Relaxed structures from a DFT study of Y on In's site in InAl7N8 (Cm)

They can include metastable forms and reference structures, such as a clean host or a free molecule. Learned potentials proposed many of the starting structures, and made any amorphous part.

A periodic cell (Al28In3N32Y), relaxed in r2SCAN:
64
Lattice="-5.0701 6.3149 5.4776 5.0701 6.3149 -5.4776 -5.1002 6.3149 -5.4806" pbc="T T T"
Al -0.037 11.012 -8.19
N -0.74 9.455 -7.428
Al -2.627 9.466 -7.301
Al -2.512 12.63 -7.303
N -0.591 12.63 -7.304
Al -2.626 15.794 -7.301
N -2.93 6.315 -5.472
In 0.005 9.464 -5.49
N 2.109 9.48 -5.473
In -5.08 12.63 -5.493
N -2.971 12.63 -5.472
Al -0.037 12.63 -5.45
Al -0.033 6.315 -5.437
N 1.955 6.315 -5.45
Al -5.125 9.49 -5.431
N -3.169 9.468 -5.449
Al -5.125 15.769 -5.43
N -3.17 15.792 -5.449
N -0.647 7.788 -4.454
Al -2.525 7.891 -4.521
Al 2.53 7.919 -4.504
N -5.758 10.959 -4.469
Al -2.545 11.049 -4.529
N -0.669 11.152 -4.494
Al -2.545 14.211 -4.529
N -5.758 14.3 -4.468
N -5.776 8.058 -4.434
N -5.776 17.201 -4.434
Al -0.027 11.069 -2.754
N -3.186 4.718 -2.714
Al -0.015 4.752 -2.712
N 1.895 4.753 -2.699
Al -5.108 7.932 -2.712
N -3.186 7.912 -2.714
Al -0.015 7.878 -2.712
N 1.895 7.878 -2.699
Al -5.104 11.034 -2.729
N -3.194 11.023 -2.722
Al -5.104 14.225 -2.729
N -3.194 14.236 -2.723
N -0.723 6.315 -1.961
N -0.755 12.629 -2.042
N -5.81 9.49 -1.95
Al -2.62 12.63 -1.859
Al -2.501 3.157 -1.827
N -0.579 3.151 -1.812
Al -2.612 6.315 -1.825
Al -2.501 9.472 -1.827
N -0.578 9.479 -1.812
Al -7.562 12.63 -1.826
N -5.643 12.63 -1.821
N -3.158 6.315 0.026
In -5.065 9.48 -0.013
N -2.961 9.464 0.004
Y -0.028 12.631 -0.014
Al -2.534 4.742 0.954
N -5.739 7.793 0.984
Al -2.534 7.888 0.954
Al -2.54 11.026 0.974
Al -7.594 11.053 0.956
N -5.717 11.157 1.024
Al -5.097 7.875 2.724
N -3.176 4.759 2.765
N -3.176 7.871 2.765

A periodic cell (Al28In3N32Y, charge +2), relaxed in r2SCAN:
64
Lattice="-5.0701 6.3149 5.4776 5.0701 6.3149 -5.4776 -5.1002 6.3149 -5.4806" pbc="T T T"
Al -0.046 11.031 -8.166
N -0.748 9.469 -7.417
Al -2.637 9.484 -7.293
Al -2.521 12.635 -7.3
N -0.597 12.634 -7.29
Al -2.637 15.786 -7.293
N -2.787 6.319 -5.475
Al -0.685 6.319 -5.452
N 2.276 6.32 -5.469
In 0.02 9.462 -5.489
N 2.121 9.475 -5.453
In -5.09 12.634 -5.484
N -2.977 12.635 -5.47
N -3.189 15.781 -5.45
Al -5.133 9.515 -5.434
N -3.189 9.488 -5.45
Al -0.039 12.634 -5.444
Al -5.133 15.753 -5.434
Al 2.573 7.925 -4.489
Al -2.581 7.973 -4.478
N -5.769 10.964 -4.461
Al -2.566 11.059 -4.529
N -0.68 11.155 -4.487
Al -2.566 14.211 -4.529
N -5.769 14.305 -4.461
N -0.686 7.833 -4.43
N -5.713 8.046 -4.442
N -5.714 17.222 -4.442
Al -0.029 11.021 -2.76
N -3.194 4.718 -2.688
Al -0.013 4.766 -2.704
N 1.9 4.761 -2.706
Al -5.117 7.923 -2.689
N -3.194 7.922 -2.689
Al -0.013 7.873 -2.704
N 1.9 7.878 -2.706
Al -5.111 11.03 -2.728
N -3.204 11.025 -2.722
Al -5.111 14.239 -2.728
N -3.204 14.244 -2.721
N -0.767 12.634 -2.101
N -0.725 6.319 -1.956
N -5.818 9.485 -1.939
Al -7.602 12.634 -1.914
Al -2.647 12.634 -1.888
Al -2.508 3.152 -1.812
N -0.586 3.164 -1.803
Al -2.615 6.32 -1.807
Al -2.508 9.488 -1.812
N -0.586 9.475 -1.803
N -5.68 12.635 -1.848
N -3.168 6.319 0.036
In -5.05 9.492 -0.011
N -2.95 9.478 0.025
Al -2.54 4.75 0.953
N -5.75 7.798 0.99
Al -2.54 7.888 0.953
Al -7.652 10.98 1
Al -2.498 11.029 0.989
N -5.757 11.12 1.048
Al -5.099 7.933 2.717
N -3.193 4.749 2.766
N -3.192 7.89 2.766
Y -5.043 6.319 5.423

A periodic cell (Al28In3N32Y, charge +1, atomic moments summing to 0.7 μB), relaxed in r2SCAN:
64
Lattice="-5.0701 6.3149 5.4776 5.0701 6.3149 -5.4776 -5.1002 6.3149 -5.4806" pbc="T T T"
Al -0.045 11.024 -8.167
N -0.751 9.46 -7.422
Al -2.634 9.476 -7.297
Al -2.517 12.635 -7.303
N -0.599 12.634 -7.293
Al -2.634 15.793 -7.297
N -2.771 6.319 -5.475
Al -0.706 6.319 -5.45
N 2.242 6.319 -5.457
N -3.19 9.487 -5.451
In 0.016 9.468 -5.492
N 2.114 9.476 -5.462
In -5.09 12.634 -5.488
N -2.982 12.634 -5.475
N -3.19 15.782 -5.451
Al -5.136 9.509 -5.435
Al -0.044 12.634 -5.442
Al -5.136 15.759 -5.435
Al 2.575 7.943 -4.485
Al -2.568 7.977 -4.471
N -5.77 10.964 -4.464
Al -2.554 11.063 -4.532
N -0.677 11.153 -4.491
Al -2.554 14.206 -4.532
N -5.77 14.305 -4.464
N -0.687 7.834 -4.43
N -5.728 8.05 -4.436
N -5.728 17.219 -4.436
Al -0.043 11.048 -2.757
N -3.201 4.716 -2.688
Al -0.012 4.762 -2.707
N 1.897 4.758 -2.706
Al -5.116 7.93 -2.69
N -3.201 7.923 -2.688
Al -0.012 7.877 -2.707
N 1.897 7.882 -2.706
Al -5.107 11.03 -2.732
N -3.201 11.03 -2.722
Al -5.107 14.239 -2.732
N -3.201 14.24 -2.722
N -0.726 6.32 -1.961
N -0.752 12.634 -2.038
N -5.821 9.494 -1.944
Al -7.598 12.635 -1.919
N -5.679 12.634 -1.85
Al -2.619 12.635 -1.888
Al -2.504 3.153 -1.813
N -0.584 3.161 -1.808
Al -2.613 6.32 -1.813
Al -2.504 9.487 -1.813
N -0.584 9.478 -1.808
N -3.166 6.32 0.032
In -5.054 9.486 -0.015
N -2.957 9.478 0.016
Y -10.11 12.634 -0.03
Al -2.542 4.747 0.949
Al -2.542 7.893 0.949
N -5.748 7.801 0.987
Al -7.638 10.977 1.007
Al -2.495 11.011 0.993
N -5.758 11.12 1.048
Al -5.113 7.906 2.721
N -3.199 4.755 2.762
N -3.199 7.885 2.762

A periodic cell (Al56In7N64Y), relaxed in r2SCAN:
128
Lattice="-10.1702 -6.3149 -0.003 10.1702 -6.3149 0.003 0.0301 -6.3149 10.9582" pbc="T T T"
N -2.97 -9.465 0.004
N 1.932 -9.471 0.03
N -8.008 -6.315 0.004
Al -5.118 -6.315 0.038
N -3.162 -6.315 0.025
N 2.128 -6.315 0.008
Al 5.086 -6.315 0.039
N 7.06 -6.315 0.027
N -2.97 -3.166 0.004
N 1.932 -3.159 0.03
Al -0.027 -9.45 0.051
Al -0.027 -3.18 0.051
Al 2.567 -11.052 0.962
Al -2.54 -11.025 0.972
N -0.677 -10.888 1.049
N -0.66 -7.987 1.019
Al -7.602 -7.893 0.959
Al -2.538 -7.888 0.957
Al 2.559 -7.89 0.958
Al 7.63 -7.92 0.975
N -5.729 -7.788 1.023
N 4.441 -7.777 1.016
N 4.441 -4.852 1.016
N -5.729 -4.842 1.023
Al -2.538 -4.742 0.957
Al 2.559 -4.739 0.958
N -0.659 -4.643 1.019
N -0.677 -1.742 1.049
N -3.18 -11.067 2.773
Al 5.085 -11.068 2.765
Al -0.011 -11.016 2.772
N 1.909 -11.034 2.768
N -8.262 -7.912 2.765
Al -5.085 -7.877 2.762
N -3.171 -7.876 2.768
Al -0.006 -7.908 2.759
N 1.913 -7.912 2.764
Al 5.079 -7.876 2.763
N 6.99 -7.878 2.776
N -3.172 -4.755 2.768
Al 5.078 -4.753 2.763
Al -0.006 -4.722 2.759
N 1.913 -4.719 2.764
Al -0.011 -1.613 2.773
N -0.706 -9.461 3.539
N -5.791 -6.315 3.524
N 4.377 -6.315 3.527
N -0.706 -3.169 3.538
Al -2.491 -12.63 3.655
N -0.568 -12.63 3.667
Al 2.489 -12.63 3.657
Al -7.573 -9.472 3.653
N -5.654 -9.473 3.665
Al -2.593 -9.47 3.659
Al 2.597 -9.473 3.656
N 4.516 -9.472 3.668
Al 7.577 -9.475 3.662
Al -2.486 -6.315 3.656
N -0.566 -6.315 3.664
Al 2.489 -6.315 3.656
In -5.06 -12.63 5.478
N -2.949 -12.63 5.487
Al -0.005 -12.63 5.52
N 1.945 -12.63 5.509
In -10.138 -9.465 5.476
N -8.029 -9.472 5.485
Al -5.093 -9.472 5.515
N -3.143 -9.476 5.507
In 0.033 -9.481 5.479
N 2.141 -9.473 5.488
Al 5.078 -9.472 5.518
N 7.027 -9.469 5.51
In -5.061 -6.315 5.478
N -2.951 -6.315 5.487
Al -0.007 -6.315 5.508
N 1.946 -6.315 5.508
Al -2.518 -14.207 6.436
Al 2.567 -14.209 6.437
Al -7.603 -11.05 6.433
Al -2.518 -11.053 6.436
Al 2.567 -11.05 6.437
Al 7.65 -11.049 6.432
Al -2.52 -7.896 6.429
Al 2.567 -7.894 6.437
N -0.64 -14.094 6.497
N -0.64 -11.165 6.498
N -5.725 -10.938 6.493
N 4.443 -10.939 6.496
N -5.728 -8.006 6.493
N 4.444 -8.006 6.496
N -0.643 -7.79 6.469
N -0.643 -4.841 6.47
N -3.157 -14.227 8.242
Al 0.01 -14.189 8.238
N 1.926 -14.189 8.246
N -8.25 -11.071 8.241
Al 0.009 -11.07 8.239
N 1.926 -11.071 8.246
Al -5.07 -11.032 8.233
N -3.157 -11.032 8.243
Al 5.091 -11.028 8.236
N 7.002 -11.024 8.239
Al -5.079 -7.916 8.233
N -3.168 -7.921 8.236
Al 0 -7.878 8.204
N 1.92 -7.874 8.245
Al 5.099 -7.912 8.236
Al 0 -4.752 8.204
N -0.725 -6.315 8.921
N -0.693 -12.63 9.005
N -5.781 -9.475 9.001
N 4.389 -9.469 9.004
Al -2.476 -15.787 9.133
N -0.552 -15.791 9.146
Al 2.5 -15.788 9.133
Al -7.539 -12.63 9.129
N -5.625 -12.63 9.134
Al -2.583 -12.63 9.133
Al 2.618 -12.63 9.137
N 4.542 -12.629 9.148
Al 7.579 -12.63 9.101
Al -2.476 -9.473 9.133
N -0.552 -9.468 9.146
Al 2.5 -9.472 9.133
Y 10.17 -12.629 10.946
In -5.047 -15.787 10.952
In 0.048 -12.63 10.953
In -5.047 -9.473 10.952

A periodic cell (Al28In3N32Y, charge +1, net moment 1 μB), relaxed in HSE06:
64
Lattice="-5.0701 6.3149 5.4776 5.0701 6.3149 -5.4776 -5.1002 6.3149 -5.4806" pbc="T T T"
Al -0.049 11.02 -8.167
N -0.75 9.455 -7.418
Al -2.636 9.47 -7.296
Al -2.519 12.634 -7.304
N -0.602 12.634 -7.297
Al -2.637 15.798 -7.296
N -2.769 6.32 -5.474
N 2.258 6.319 -5.451
N -3.192 9.487 -5.451
In 0.013 9.467 -5.491
N 2.108 9.476 -5.462
N -2.99 12.634 -5.479
N -3.192 15.782 -5.451
Al -0.746 6.32 -5.448
Al -5.139 9.51 -5.438
Al -0.047 12.634 -5.445
Al -5.139 15.758 -5.438
Al -2.571 7.988 -4.462
Al 2.586 7.96 -4.475
N -5.769 10.967 -4.464
Al -2.554 11.065 -4.537
N -0.678 11.151 -4.495
Al -2.554 14.204 -4.537
N -5.769 14.302 -4.464
N -0.691 7.837 -4.433
N -5.721 8.04 -4.443
N -5.721 17.229 -4.443
Al -0.046 11.056 -2.758
N -3.203 4.713 -2.685
Al -0.014 4.762 -2.71
N 1.899 4.754 -2.706
Al -5.119 7.934 -2.689
N -3.203 7.926 -2.684
Al -0.014 7.877 -2.71
N 1.899 7.885 -2.706
Al -5.106 11.034 -2.729
N -3.195 11.034 -2.723
Al -5.106 14.235 -2.729
N -3.195 14.234 -2.723
N -0.724 6.319 -1.958
N -0.726 12.634 -2.008
N -5.82 9.499 -1.941
Al -7.606 12.634 -1.932
Al -2.593 12.634 -1.9
Al -2.501 3.149 -1.811
N -0.585 3.162 -1.812
Al -2.615 6.319 -1.814
Al -2.501 9.49 -1.811
N -0.585 9.477 -1.812
N -5.686 12.634 -1.846
N -3.167 6.319 0.029
In 0.007 6.32 -0.008
In -5.057 9.486 -0.014
N -2.962 9.478 0.016
Y -10.092 12.635 -0.019
Al -2.544 4.748 0.946
Al -2.544 7.891 0.946
N -5.748 7.803 0.983
Al -7.641 10.966 1.015
Al -2.484 10.994 1.003
N -5.761 11.117 1.044
Al -5.116 7.898 2.72
N -3.199 4.753 2.757
N -3.199 7.886 2.757

A periodic cell (Al28In3N32Y), relaxed in HSE06:
64
Lattice="-5.0701 6.3149 5.4776 5.0701 6.3149 -5.4776 -5.1002 6.3149 -5.4806" pbc="T T T"
Al -0.038 11.011 -8.191
N -0.737 9.455 -7.419
Al -2.627 9.466 -7.301
Al -2.513 12.63 -7.303
N -0.593 12.63 -7.305
Al -2.626 15.794 -7.301
N -2.937 6.315 -5.472
In 0.006 9.464 -5.488
N 2.102 9.48 -5.473
In -5.08 12.63 -5.491
N -2.978 12.63 -5.471
Al -0.038 12.63 -5.451
Al -0.034 6.315 -5.438
N 1.955 6.314 -5.45
Al -5.125 9.49 -5.43
N -3.169 9.468 -5.449
Al -5.126 15.769 -5.43
N -3.169 15.792 -5.449
N -0.644 7.793 -4.457
Al -2.524 7.891 -4.523
Al 2.53 7.919 -4.505
N -5.755 10.963 -4.472
Al -2.545 11.049 -4.53
N -0.666 11.148 -4.497
Al -2.545 14.211 -4.53
N -5.755 14.295 -4.471
N -5.774 8.054 -4.437
N -5.773 17.206 -4.437
Al -0.028 11.07 -2.754
N -3.186 4.718 -2.715
Al -0.016 4.752 -2.712
N 1.896 4.752 -2.699
Al -5.108 7.933 -2.713
N -3.186 7.912 -2.715
Al -0.016 7.878 -2.712
N 1.895 7.878 -2.699
Al -5.104 11.033 -2.73
N -3.193 11.023 -2.723
Al -5.105 14.226 -2.73
N -3.193 14.236 -2.723
N -0.72 6.315 -1.953
N -0.752 12.63 -2.034
N -5.807 9.49 -1.942
Al -2.621 12.63 -1.859
Al -2.502 3.157 -1.826
N -0.58 3.151 -1.812
Al -2.613 6.315 -1.825
Al -2.501 9.472 -1.826
N -0.579 9.479 -1.812
Al -7.564 12.63 -1.826
N -5.645 12.63 -1.822
N -3.158 6.315 0.026
In -5.064 9.48 -0.011
N -2.968 9.464 0.004
Y -0.028 12.631 -0.012
Al -2.534 4.741 0.953
N -5.736 7.797 0.981
Al -2.534 7.888 0.953
Al -2.539 11.026 0.973
Al -7.593 11.053 0.955
N -5.714 11.152 1.021
Al -5.098 7.875 2.724
N -3.175 4.759 2.765
N -3.175 7.871 2.764

A periodic cell (Al28In3N32Y, charge +1, net moment 1 μB), relaxed in HSE06:
64
Lattice="-5.0701 6.3149 5.4776 5.0701 6.3149 -5.4776 -5.1002 6.3149 -5.4806" pbc="T T T"
Al -0.025 11.03 -8.193
N -0.732 9.474 -7.423
Al -2.615 9.481 -7.29
Al -2.508 12.63 -7.298
N -0.587 12.63 -7.294
Al -2.615 15.779 -7.29
N -2.985 6.315 -5.469
N 1.986 6.315 -5.461
In 0.006 9.458 -5.492
N 2.107 9.478 -5.464
In -5.077 12.63 -5.482
N -2.973 12.63 -5.466
Al -0.025 12.63 -5.452
Al -0.03 6.315 -5.425
Al -5.11 9.491 -5.422
N -3.162 9.471 -5.444
Al -5.11 15.769 -5.422
N -3.162 15.788 -5.445
N -0.651 7.79 -4.455
Al -2.538 7.888 -4.516
Al 2.543 7.92 -4.497
N -5.745 8.015 -4.457
N -5.753 10.955 -4.466
Al -2.556 11.048 -4.527
N -0.669 11.159 -4.474
Al -2.556 14.211 -4.527
N -5.753 14.305 -4.466
N -5.745 17.245 -4.457
Al 0.027 10.979 -2.78
N -3.178 4.719 -2.706
Al -0.013 4.764 -2.71
N 1.901 4.754 -2.702
Al -5.095 7.915 -2.715
N -3.178 7.911 -2.707
Al -0.013 7.866 -2.709
N 1.901 7.875 -2.702
Al -5.115 11.021 -2.726
N -3.202 11.016 -2.721
Al -5.115 14.239 -2.727
N -3.202 14.244 -2.721
N -0.79 12.63 -2.192
N -0.715 6.315 -1.944
N -5.802 9.471 -1.945
Al -2.736 12.63 -1.872
Al -2.502 3.164 -1.82
N -0.574 3.15 -1.802
Al -2.605 6.315 -1.819
Al -2.503 9.466 -1.82
N -0.575 9.479 -1.802
Al -7.551 12.63 -1.813
N -5.633 12.63 -1.809
Y -0.07 12.629 -0.112
N -3.153 6.315 0.035
In -5.063 9.487 -0.014
N -2.963 9.467 0.014
Al -2.525 4.742 0.952
N -5.739 7.786 1.003
Al -2.525 7.888 0.952
Al -2.527 11.025 0.98
Al -7.609 11.057 0.962
N -5.721 11.155 1.023
Al -5.043 7.965 2.697
N -3.159 4.755 2.777
N -3.159 7.875 2.777

A periodic cell (Al28In3N32Y, charge +2), relaxed in HSE06:
64
Lattice="-5.0701 6.3149 5.4776 5.0701 6.3149 -5.4776 -5.1002 6.3149 -5.4806" pbc="T T T"
Al -0.043 11.038 -8.159
N -0.751 9.476 -7.418
Al -2.638 9.483 -7.294
Al -2.519 12.635 -7.298
N -0.601 12.634 -7.283
Al -2.638 15.786 -7.293
N -2.75 6.32 -5.473
N -3.189 9.489 -5.452
In 0.016 9.468 -5.489
N 2.108 9.473 -5.456
In -5.099 12.634 -5.48
N -2.994 12.634 -5.473
N -3.189 15.78 -5.451
Al -0.738 6.319 -5.448
Al -5.134 9.518 -5.436
Al -0.039 12.635 -5.437
Al -5.134 15.75 -5.436
N -5.706 8.02 -4.455
Al -2.569 7.991 -4.462
Al 2.589 7.952 -4.481
N -5.775 10.962 -4.461
Al -2.567 11.063 -4.534
N -0.683 11.157 -4.474
Al -2.567 14.205 -4.534
N -5.775 14.306 -4.461
N -5.706 17.248 -4.455
N -0.682 7.839 -4.436
Al -0.036 11.004 -2.754
N -3.198 4.717 -2.686
Al -0.012 4.772 -2.709
N 1.902 4.762 -2.714
Al -5.113 7.915 -2.681
N -3.198 7.922 -2.685
Al -0.012 7.867 -2.709
N 1.901 7.877 -2.714
Al -5.115 11.023 -2.732
N -3.211 11.021 -2.727
Al -5.115 14.245 -2.732
N -3.211 14.248 -2.727
N -0.799 12.634 -2.057
N -0.723 6.32 -1.951
N -5.821 9.478 -1.941
Al -7.593 12.634 -1.93
Al -2.676 12.635 -1.926
Al -2.509 3.154 -1.81
N -0.587 3.17 -1.802
Al -2.61 6.319 -1.808
Al -2.509 9.485 -1.81
N -0.587 9.469 -1.802
N -5.674 12.634 -1.848
Y -10.067 12.635 -0.059
N -3.169 6.32 0.036
In -5.054 9.486 -0.012
N -2.962 9.481 0.021
N -2.738 12.634 -0.013
Al -2.545 4.748 0.948
Al -2.545 7.892 0.948
N -5.753 7.797 1.003
Al -7.639 10.964 1.015
Al -2.48 11.002 0.997
N -5.751 11.115 1.042
Al -5.106 7.95 2.724
N -3.203 4.753 2.77
N -3.203 7.886 2.77

A periodic cell (Al28In3N32Y, charge +1, net moment 1 μB), relaxed in DD-RSH-CAM:
64
Lattice="-5.0701 6.3149 5.4776 5.0701 6.3149 -5.4776 -5.1002 6.3149 -5.4806" pbc="T T T"
Al -0.049 11.017 -8.168
N -0.749 9.454 -7.42
Al -2.635 9.469 -7.297
Al -2.519 12.634 -7.306
N -0.603 12.634 -7.298
Al -2.635 15.799 -7.296
N -2.772 6.32 -5.473
N -3.19 9.487 -5.451
In 0.009 9.466 -5.489
N 2.108 9.476 -5.46
N -2.989 12.634 -5.481
N -3.19 15.781 -5.451
Al -0.772 6.32 -5.447
N 2.273 6.319 -5.448
Al -5.138 9.512 -5.436
Al -0.048 12.634 -5.445
Al -5.138 15.757 -5.436
Al -2.573 7.991 -4.459
Al 2.595 7.969 -4.47
N -5.769 10.965 -4.462
Al -2.553 11.067 -4.539
N -0.679 11.153 -4.495
Al -2.553 14.202 -4.539
N -5.769 14.303 -4.462
N -0.698 7.833 -4.433
N -5.718 8.043 -4.442
N -5.718 17.226 -4.442
Al -0.046 11.059 -2.76
N -3.203 4.712 -2.682
Al -0.016 4.763 -2.713
N 1.898 4.752 -2.708
Al -5.119 7.937 -2.69
N -3.204 7.927 -2.682
Al -0.016 7.876 -2.713
N 1.898 7.887 -2.708
Al -5.107 11.035 -2.728
N -3.194 11.038 -2.724
Al -5.107 14.234 -2.728
N -3.194 14.231 -2.724
N -0.724 6.319 -1.96
N -0.717 12.634 -2.007
N -5.82 9.5 -1.943
Al -7.611 12.634 -1.935
Al -2.579 12.634 -1.908
Al -2.501 3.147 -1.809
N -0.586 3.162 -1.813
Al -2.613 6.319 -1.815
Al -2.501 9.492 -1.809
N -0.586 9.477 -1.813
N -5.695 12.634 -1.843
N -3.165 6.319 0.028
In 0.005 6.32 -0.008
In -5.061 9.488 -0.012
N -2.962 9.478 0.017
Y -10.097 12.634 -0.015
Al -2.541 4.747 0.945
Al -2.541 7.892 0.945
N -5.749 7.801 0.983
Al -7.643 10.963 1.019
Al -2.475 10.985 1.008
N -5.768 11.121 1.044
Al -5.115 7.895 2.718
N -3.199 4.752 2.755
N -3.198 7.887 2.755

A periodic cell (Al28In3N32Y), relaxed in DD-RSH-CAM:
64
Lattice="-5.0701 6.3149 5.4776 5.0701 6.3149 -5.4776 -5.1002 6.3149 -5.4806" pbc="T T T"
Al -0.039 11.01 -8.192
N -0.737 9.455 -7.421
Al -2.625 9.466 -7.303
Al -2.514 12.63 -7.302
N -0.594 12.63 -7.305
Al -2.625 15.794 -7.302
N -2.936 6.315 -5.472
In 0.003 9.464 -5.487
N 2.103 9.48 -5.473
In -5.082 12.63 -5.49
N -2.978 12.63 -5.471
Al -0.034 6.315 -5.436
N 1.957 6.314 -5.45
Al -5.126 9.49 -5.429
N -3.167 9.468 -5.449
Al -0.039 12.63 -5.449
Al -5.126 15.769 -5.428
N -3.168 15.792 -5.449
N -0.645 7.79 -4.456
Al -2.522 7.889 -4.523
Al 2.532 7.921 -4.505
N -5.755 10.961 -4.471
Al -2.543 11.051 -4.53
N -0.666 11.15 -4.496
Al -2.543 14.208 -4.53
N -5.755 14.298 -4.47
N -5.774 8.056 -4.436
N -5.774 17.204 -4.436
Al -0.029 11.071 -2.755
N -3.186 4.718 -2.715
Al -0.017 4.754 -2.713
N 1.895 4.752 -2.7
Al -5.109 7.934 -2.714
N -3.186 7.912 -2.715
Al -0.017 7.877 -2.713
N 1.895 7.878 -2.7
Al -5.105 11.032 -2.731
N -3.193 11.024 -2.724
Al -5.106 14.227 -2.731
N -3.193 14.236 -2.724
N -0.72 6.315 -1.954
N -0.752 12.63 -2.036
N -5.807 9.49 -1.943
Al -2.619 12.63 -1.86
Al -2.503 3.157 -1.825
N -0.581 3.151 -1.813
Al -2.611 6.315 -1.827
Al -2.502 9.472 -1.825
N -0.58 9.479 -1.812
Al -7.565 12.63 -1.825
N -5.646 12.63 -1.823
N -3.156 6.315 0.026
In -5.067 9.48 -0.01
N -2.967 9.464 0.004
Y -0.031 12.631 -0.011
Al -2.532 4.739 0.953
N -5.736 7.795 0.982
Al -2.532 7.89 0.953
Al -2.537 11.024 0.973
Al -7.592 11.056 0.955
N -5.714 11.154 1.022
Al -5.099 7.874 2.723
N -3.176 4.758 2.764
N -3.176 7.871 2.764

A periodic cell (Al28In3N32Y, charge +1, net moment 1 μB), relaxed in DD-RSH-CAM:
64
Lattice="-5.0701 6.3149 5.4776 5.0701 6.3149 -5.4776 -5.1002 6.3149 -5.4806" pbc="T T T"
Al -0.026 11.028 -8.192
N -0.732 9.473 -7.426
Al -2.613 9.481 -7.291
Al -2.507 12.63 -7.298
N -0.587 12.63 -7.292
Al -2.613 15.778 -7.291
N -2.983 6.315 -5.468
N 1.985 6.315 -5.459
In 0.003 9.461 -5.491
N 2.107 9.477 -5.464
In -5.079 12.63 -5.482
N -2.972 12.63 -5.467
Al -0.034 6.315 -5.423
Al -5.11 9.492 -5.42
N -3.16 9.473 -5.444
Al -0.026 12.63 -5.448
Al -5.11 15.768 -5.421
N -3.16 15.786 -5.444
N -0.651 7.789 -4.455
Al -2.535 7.888 -4.515
Al 2.545 7.922 -4.498
N -5.744 8.016 -4.457
N -5.753 10.953 -4.466
Al -2.552 11.051 -4.526
N -0.668 11.162 -4.47
Al -2.552 14.208 -4.526
N -5.753 14.307 -4.466
N -5.744 17.244 -4.456
Al 0.029 10.973 -2.783
N -3.179 4.719 -2.707
Al -0.012 4.766 -2.712
N 1.902 4.754 -2.703
Al -5.096 7.916 -2.715
N -3.179 7.911 -2.707
Al -0.012 7.864 -2.712
N 1.902 7.876 -2.704
Al -5.117 11.02 -2.729
N -3.203 11.018 -2.721
Al -5.117 14.24 -2.729
N -3.203 14.241 -2.721
N -0.792 12.63 -2.187
N -0.714 6.315 -1.948
N -5.802 9.472 -1.948
Al -2.747 12.63 -1.868
Al -2.503 3.163 -1.82
N -0.575 3.152 -1.803
Al -2.603 6.315 -1.821
Al -2.504 9.466 -1.819
N -0.575 9.478 -1.803
Al -7.552 12.63 -1.813
N -5.636 12.63 -1.811
Y -0.066 12.629 -0.107
N -3.151 6.315 0.034
In -5.067 9.484 -0.014
N -2.963 9.467 0.013
Al -2.524 4.74 0.951
N -5.738 7.783 1.008
Al -2.524 7.89 0.951
Al -2.525 11.023 0.979
Al -7.605 11.057 0.962
N -5.721 11.156 1.023
Al -5.042 7.971 2.694
N -3.16 4.754 2.776
N -3.16 7.877 2.776

A periodic cell (Al28In3N32Y, charge +2), relaxed in DD-RSH-CAM:
64
Lattice="-5.0701 6.3149 5.4776 5.0701 6.3149 -5.4776 -5.1002 6.3149 -5.4806" pbc="T T T"
Al -0.041 11.034 -8.158
N -0.75 9.474 -7.42
Al -2.634 9.482 -7.296
Al -2.518 12.635 -7.3
N -0.602 12.634 -7.283
Al -2.634 15.787 -7.295
N -2.738 6.32 -5.474
N -3.186 9.491 -5.454
In 0.011 9.467 -5.487
N 2.108 9.471 -5.456
N -2.994 12.634 -5.475
N -3.186 15.778 -5.453
Al -0.772 6.319 -5.446
Al -5.131 9.52 -5.435
Al -0.042 12.635 -5.433
Al -5.131 15.749 -5.435
N -5.703 8.021 -4.455
Al -2.566 7.997 -4.456
Al 2.606 7.965 -4.479
N -5.779 10.96 -4.46
Al -2.564 11.065 -4.537
N -0.682 11.16 -4.468
Al -2.564 14.203 -4.537
N -5.779 14.308 -4.46
N -5.703 17.248 -4.455
N -0.689 7.836 -4.434
Al -0.041 11.003 -2.751
N -3.2 4.716 -2.684
Al -0.013 4.774 -2.713
N 1.902 4.761 -2.72
Al -5.111 7.92 -2.68
N -3.2 7.922 -2.683
Al -0.013 7.866 -2.713
N 1.902 7.878 -2.721
Al -5.117 11.021 -2.734
N -3.213 11.022 -2.73
Al -5.117 14.247 -2.734
N -3.213 14.248 -2.73
N -0.721 6.32 -1.954
N -0.814 12.634 -2.026
N -5.82 9.48 -1.942
Al -7.592 12.634 -1.936
Al -2.682 12.635 -1.946
Al -2.509 3.156 -1.807
N -0.588 3.171 -1.802
Al -2.608 6.319 -1.809
Al -2.509 9.483 -1.808
N -0.588 9.469 -1.802
N -5.679 12.634 -1.849
N -3.169 6.32 0.036
In -0.003 6.32 0.002
In -5.059 9.487 -0.009
N -2.962 9.483 0.021
Y -10.041 12.635 -0.044
N -2.72 12.634 -0.028
Al -2.546 4.747 0.946
Al -2.546 7.893 0.946
N -5.752 7.795 1.01
Al -7.636 10.958 1.021
Al -2.464 10.988 0.999
N -5.758 11.117 1.044
Al -5.111 7.951 2.727
N -3.208 4.755 2.77
N -3.208 7.884 2.77
